Relaxed crystal structures

CuIn5Te8 (C2), relaxed in r2SCAN+rVV10:
{"group": "C2", "cell": {"a": 8.76, "b": 12.398, "c": 8.754, "beta": 90.08}, "sites": [["Cu", "2a", 0, 0, 0], ["In", "2a", 0, 0.4886, 0], ["In", "2b", 0, 0.0084, 0.5], ["In", "2b", 0, 0.4983, 0.5], ["In", "4c", 0.2382, 0.2487, 0.7585], ["Te", "4c", 0.0242, 0.6374, 0.7526], ["Te", "4c", 0.0276, 0.127, 0.2319], ["Te", "4c", 0.2307, 0.8716, 0.9768], ["Te", "4c", 0.2478, 0.8599, 0.5272]]}

TlFe5Te8 (P2), relaxed in r2SCAN+rVV10:
{"group": "P2", "cell": {"a": 5.79, "b": 5.798, "c": 13.351, "beta": 102.68}, "sites": [["Tl", "1d", 0.5, 0.25, 0.5], ["Fe", "1a", 0, 0.0043, 0], ["Fe", "2e", 0.6201, -0.002, 0.2289], ["Fe", "2e", 0.1123, 0.5058, 0.229], ["Te", "2e", 0.3185, 0.2642, 0.1105], ["Te", "2e", 0.7883, 0.7362, 0.1058], ["Te", "2e", 0.4247, 0.7504, 0.3419], ["Te", "2e", 0.9215, 0.2533, 0.3421]]}

FeTe2 (Pnnm), relaxed in r2SCAN+rVV10:
{"group": "Pnnm", "cell": {"a": 5.222, "b": 6.221, "c": 3.861}, "sites": [["Fe", "2a", 0, 0, 0], ["Te", "4g", 0.2242, 0.3626, 0]]}

TlCr5Te8 (C2/m), relaxed in r2SCAN+rVV10:
{"group": "C2/m", "cell": {"a": 20.286, "b": 3.961, "c": 9.53, "beta": 104.49}, "sites": [["Tl", "2a", 0, 0, 0], ["Cr", "2d", 0, 0.5, 0.5], ["Cr", "4i", 0.1574, 0, 0.4797], ["Cr", "4i", 0.2043, 0, 0.8328], ["Te", "4i", 0.5848, 0, 0.3185], ["Te", "4i", 0.0727, 0, 0.6627], ["Te", "4i", 0.2615, 0, 0.3431], ["Te", "4i", 0.3319, 0, 0.0062]]}

Mn5WTe8 (C2), relaxed in r2SCAN+rVV10:
{"group": "C2", "cell": {"a": 8.59, "b": 12.042, "c": 8.56, "beta": 89.87}, "sites": [["W", "2a", 0, 0, 0], ["Mn", "2a", 0, 0.5062, 0], ["Mn", "2b", 0, -0.0205, 0.5], ["Mn", "2b", 0, 0.4976, 0.5], ["Mn", "4c", 0.2638, 0.2478, 0.7443], ["Te", "4c", 0.0281, 0.6323, 0.7488], ["Te", "4c", 0.0095, 0.125, 0.2447], ["Te", "4c", 0.2405, 0.8718, 0.9834], ["Te", "4c", 0.2588, 0.8579, 0.5223]]}

MgMn5Te8 (P-3m1), relaxed in r2SCAN+rVV10:
{"group": "P-3m1", "cell": {"a": 4.24, "c": 24.15}, "sites": [["Mg", "1b", 0, 0, 0.5], ["Mn", "1a", 0, 0, 0], ["Mn", "2c", 0, 0, 0.1327], ["Mn", "2c", 0, 0, 0.2671], ["Te", "2d", "1/3", "2/3", 0.0663], ["Te", "2d", "1/3", "2/3", 0.8018], ["Te", "2d", "1/3", "2/3", 0.3237], ["Te", "2d", "1/3", "2/3", 0.439]]}

Mn5SbTe8 (P3m1), relaxed in r2SCAN+rVV10:
{"group": "P3m1", "cell": {"a": 4.15, "c": 50.17}, "sites": [["Mn", "1a", 0, 0, 0.0331], ["Mn", "1a", 0, 0, 0.0981], ["Mn", "1a", 0, 0, 0.1632], ["Mn", "1a", 0, 0, 0.2281], ["Mn", "1a", 0, 0, 0.2933], ["Mn", "1a", 0, 0, 0.7078], ["Mn", "1a", 0, 0, 0.773], ["Mn", "1a", 0, 0, 0.838], ["Mn", "1a", 0, 0, 0.903], ["Mn", "1a", 0, 0, 0.9681], ["Sb", "1c", "2/3", "1/3", 0.367], ["Sb", "1c", "2/3", "1/3", 0.6341], ["Te", "1c", "2/3", "1/3", 0.0006], ["Te", "1c", "2/3", "1/3", 0.1307], ["Te", "1c", "2/3", "1/3", 0.2607], ["Te", "1c", "2/3", "1/3", 0.7405], ["Te", "1c", "2/3", "1/3", 0.8705], ["Te", "1b", "1/3", "2/3", 0.0656], ["Te", "1b", "1/3", "2/3", 0.1957], ["Te", "1b", "1/3", "2/3", 0.3251], ["Te", "1b", "1/3", "2/3", 0.6761], ["Te", "1b", "1/3", "2/3", 0.8055], ["Te", "1b", "1/3", "2/3", 0.9356], ["Te", "1a", 0, 0, 0.4015], ["Te", "1a", 0, 0, 0.5996], ["Te", "1c", "2/3", "1/3", 0.465], ["Te", "1a", 0, 0, 0.5018], ["Te", "1b", "1/3", "2/3", 0.5385]]}

Mn5AlTe8 (P3m1), relaxed in r2SCAN+rVV10:
{"group": "P3m1", "cell": {"a": 4.137, "c": 50.466}, "sites": [["Mn", "1a", 0, 0, 0.0326], ["Mn", "1a", 0, 0, 0.0974], ["Mn", "1a", 0, 0, 0.1622], ["Mn", "1a", 0, 0, 0.227], ["Mn", "1a", 0, 0, 0.2923], ["Mn", "1a", 0, 0, 0.7081], ["Mn", "1a", 0, 0, 0.7734], ["Mn", "1a", 0, 0, 0.8382], ["Mn", "1a", 0, 0, 0.903], ["Mn", "1a", 0, 0, 0.9678], ["Al", "1b", "1/3", "2/3", 0.3723], ["Al", "1b", "1/3", "2/3", 0.6281], ["Te", "1c", "2/3", "1/3", 0.0002], ["Te", "1c", "2/3", "1/3", 0.1298], ["Te", "1c", "2/3", "1/3", 0.2593], ["Te", "1c", "2/3", "1/3", 0.7411], ["Te", "1c", "2/3", "1/3", 0.8706], ["Te", "1b", "1/3", "2/3", 0.065], ["Te", "1b", "1/3", "2/3", 0.1946], ["Te", "1b", "1/3", "2/3", 0.3222], ["Te", "1b", "1/3", "2/3", 0.6782], ["Te", "1b", "1/3", "2/3", 0.8058], ["Te", "1b", "1/3", "2/3", 0.9354], ["Te", "1a", 0, 0, 0.3963], ["Te", "1a", 0, 0, 0.604], ["Te", "1c", "2/3", "1/3", 0.4633], ["Te", "1a", 0, 0, 0.4998], ["Te", "1b", "1/3", "2/3", 0.5363]]}

LuMn5Te8 (P3m1), relaxed in r2SCAN+rVV10:
{"group": "P3m1", "cell": {"a": 4.146, "c": 50.284}, "sites": [["Mn", "1a", 0, 0, 0.0324], ["Mn", "1a", 0, 0, 0.0973], ["Mn", "1a", 0, 0, 0.1623], ["Mn", "1a", 0, 0, 0.2272], ["Mn", "1a", 0, 0, 0.2924], ["Mn", "1a", 0, 0, 0.7075], ["Mn", "1a", 0, 0, 0.7726], ["Mn", "1a", 0, 0, 0.8376], ["Mn", "1a", 0, 0, 0.9025], ["Mn", "1a", 0, 0, 0.9675], ["Lu", "1c", "2/3", "1/3", 0.3653], ["Lu", "1c", "2/3", "1/3", 0.6346], ["Te", "1c", "2/3", "1/3", -0.0001], ["Te", "1c", "2/3", "1/3", 0.1298], ["Te", "1c", "2/3", "1/3", 0.2597], ["Te", "1c", "2/3", "1/3", 0.7401], ["Te", "1c", "2/3", "1/3", 0.87], ["Te", "1b", "1/3", "2/3", 0.0649], ["Te", "1b", "1/3", "2/3", 0.1948], ["Te", "1b", "1/3", "2/3", 0.3251], ["Te", "1b", "1/3", "2/3", 0.6748], ["Te", "1b", "1/3", "2/3", 0.8051], ["Te", "1b", "1/3", "2/3", 0.935], ["Te", "1a", 0, 0, 0.3976], ["Te", "1a", 0, 0, 0.6023], ["Te", "1c", "2/3", "1/3", 0.4639], ["Te", "1a", 0, 0, 0.5005], ["Te", "1b", "1/3", "2/3", 0.5371]]}

BiMn5Te8 (P3m1), relaxed in r2SCAN+rVV10:
{"group": "P3m1", "cell": {"a": 4.17, "c": 50.455}, "sites": [["Mn", "1a", 0, 0, 0.0322], ["Mn", "1a", 0, 0, 0.0966], ["Mn", "1a", 0, 0, 0.161], ["Mn", "1a", 0, 0, 0.2254], ["Mn", "1a", 0, 0, 0.29], ["Mn", "1a", 0, 0, 0.7082], ["Mn", "1a", 0, 0, 0.7729], ["Mn", "1a", 0, 0, 0.8372], ["Mn", "1a", 0, 0, 0.9017], ["Mn", "1a", 0, 0, 0.9677], ["Bi", "1c", "2/3", "1/3", 0.365], ["Bi", "1c", "2/3", "1/3", 0.6333], ["Te", "1c", "2/3", "1/3", -0.0001], ["Te", "1c", "2/3", "1/3", 0.1288], ["Te", "1c", "2/3", "1/3", 0.2576], ["Te", "1c", "2/3", "1/3", 0.7407], ["Te", "1c", "2/3", "1/3", 0.8695], ["Te", "1b", "1/3", "2/3", 0.0644], ["Te", "1b", "1/3", "2/3", 0.1932], ["Te", "1b", "1/3", "2/3", 0.3213], ["Te", "1b", "1/3", "2/3", 0.6769], ["Te", "1b", "1/3", "2/3", 0.8051], ["Te", "1b", "1/3", "2/3", 0.9347], ["Te", "1a", 0, 0, 0.4009], ["Te", "1a", 0, 0, 0.5974], ["Te", "1c", "2/3", "1/3", 0.4639], ["Te", "1a", 0, 0, 0.5002], ["Te", "1b", "1/3", "2/3", 0.5366]]}

Mn5AlTe8 (P3m1), relaxed in r2SCAN+rVV10:
{"group": "P3m1", "cell": {"a": 4.086, "c": 49.881}, "sites": [["Mn", "1a", 0, 0, 0.0335], ["Mn", "1a", 0, 0, 0.0997], ["Mn", "1a", 0, 0, 0.1659], ["Mn", "1a", 0, 0, 0.232], ["Mn", "1a", 0, 0, 0.2982], ["Mn", "1a", 0, 0, 0.7026], ["Mn", "1a", 0, 0, 0.7688], ["Mn", "1a", 0, 0, 0.8349], ["Mn", "1a", 0, 0, 0.9011], ["Mn", "1a", 0, 0, 0.9673], ["Al", "1c", "2/3", "1/3", 0.3698], ["Al", "1c", "2/3", "1/3", 0.631], ["Te", "1c", "2/3", "1/3", 0.0004], ["Te", "1c", "2/3", "1/3", 0.1328], ["Te", "1c", "2/3", "1/3", 0.2651], ["Te", "1c", "2/3", "1/3", 0.7357], ["Te", "1c", "2/3", "1/3", 0.868], ["Te", "1b", "1/3", "2/3", 0.0666], ["Te", "1b", "1/3", "2/3", 0.199], ["Te", "1b", "1/3", "2/3", 0.3319], ["Te", "1b", "1/3", "2/3", 0.6689], ["Te", "1b", "1/3", "2/3", 0.8018], ["Te", "1b", "1/3", "2/3", 0.9342], ["Te", "1a", 0, 0, 0.3967], ["Te", "1a", 0, 0, 0.6042], ["Te", "1c", "2/3", "1/3", 0.463], ["Te", "1a", 0, 0, 0.5005], ["Te", "1b", "1/3", "2/3", 0.538]]}

MgMn5Te8 (P-3m1), relaxed in HSE06:
{"group": "P-3m1", "cell": {"a": 4.324, "c": 24.136}, "sites": [["Mg", "1b", 0, 0, 0.5], ["Mn", "1a", 0, 0, 0], ["Mn", "2c", 0, 0, 0.1341], ["Mn", "2c", 0, 0, 0.2707], ["Te", "2d", "1/3", "2/3", 0.067], ["Te", "2d", "1/3", "2/3", 0.7995], ["Te", "2d", "1/3", "2/3", 0.3265], ["Te", "2d", "1/3", "2/3", 0.4405]]}

Mn5AsTe8 (P3m1), relaxed in r2SCAN+rVV10:
{"group": "P3m1", "cell": {"a": 4.104, "c": 49.727}, "sites": [["Mn", "1a", 0, 0, 0.0331], ["Mn", "1a", 0, 0, 0.0993], ["Mn", "1a", 0, 0, 0.1655], ["Mn", "1a", 0, 0, 0.2316], ["Mn", "1a", 0, 0, 0.2979], ["Mn", "1a", 0, 0, 0.7021], ["Mn", "1a", 0, 0, 0.7684], ["Mn", "1a", 0, 0, 0.8346], ["Mn", "1a", 0, 0, 0.9007], ["Mn", "1a", 0, 0, 0.9669], ["As", "1c", "2/3", "1/3", 0.3687], ["As", "1c", "2/3", "1/3", 0.6314], ["Te", "1c", "2/3", "1/3", 0], ["Te", "1c", "2/3", "1/3", 0.1324], ["Te", "1c", "2/3", "1/3", 0.2647], ["Te", "1c", "2/3", "1/3", 0.7353], ["Te", "1c", "2/3", "1/3", 0.8677], ["Te", "1b", "1/3", "2/3", 0.0662], ["Te", "1b", "1/3", "2/3", 0.1986], ["Te", "1b", "1/3", "2/3", 0.3304], ["Te", "1b", "1/3", "2/3", 0.6697], ["Te", "1b", "1/3", "2/3", 0.8015], ["Te", "1b", "1/3", "2/3", 0.9338], ["Te", "1a", 0, 0, 0.3993], ["Te", "1a", 0, 0, 0.6008], ["Te", "1c", "2/3", "1/3", 0.4638], ["Te", "1a", 0, 0, 0.5013], ["Te", "1b", "1/3", "2/3", 0.5389]]}

Mn5SbTe8 (R-3m), relaxed in r2SCAN+rVV10:
{"group": "R-3m", "cell": {"a": 4.149, "c": 150.374}, "sites": [["Mn", "6c", 0, 0, 0.3444], ["Mn", "6c", 0, 0, 0.3661], ["Mn", "6c", 0, 0, 0.3878], ["Mn", "6c", 0, 0, 0.4095], ["Mn", "6c", 0, 0, 0.4312], ["Sb", "6c", 0, 0, 0.1225], ["Te", "3a", 0, 0, 0], ["Te", "6c", 0, 0, 0.6885], ["Te", "6c", 0, 0, 0.0436], ["Te", "6c", 0, 0, 0.732], ["Te", "6c", 0, 0, 0.087], ["Te", "6c", 0, 0, 0.7751], ["Te", "6c", 0, 0, 0.4673], ["Te", "6c", 0, 0, 0.821], ["Te", "3b", 0, 0, 0.5]]}
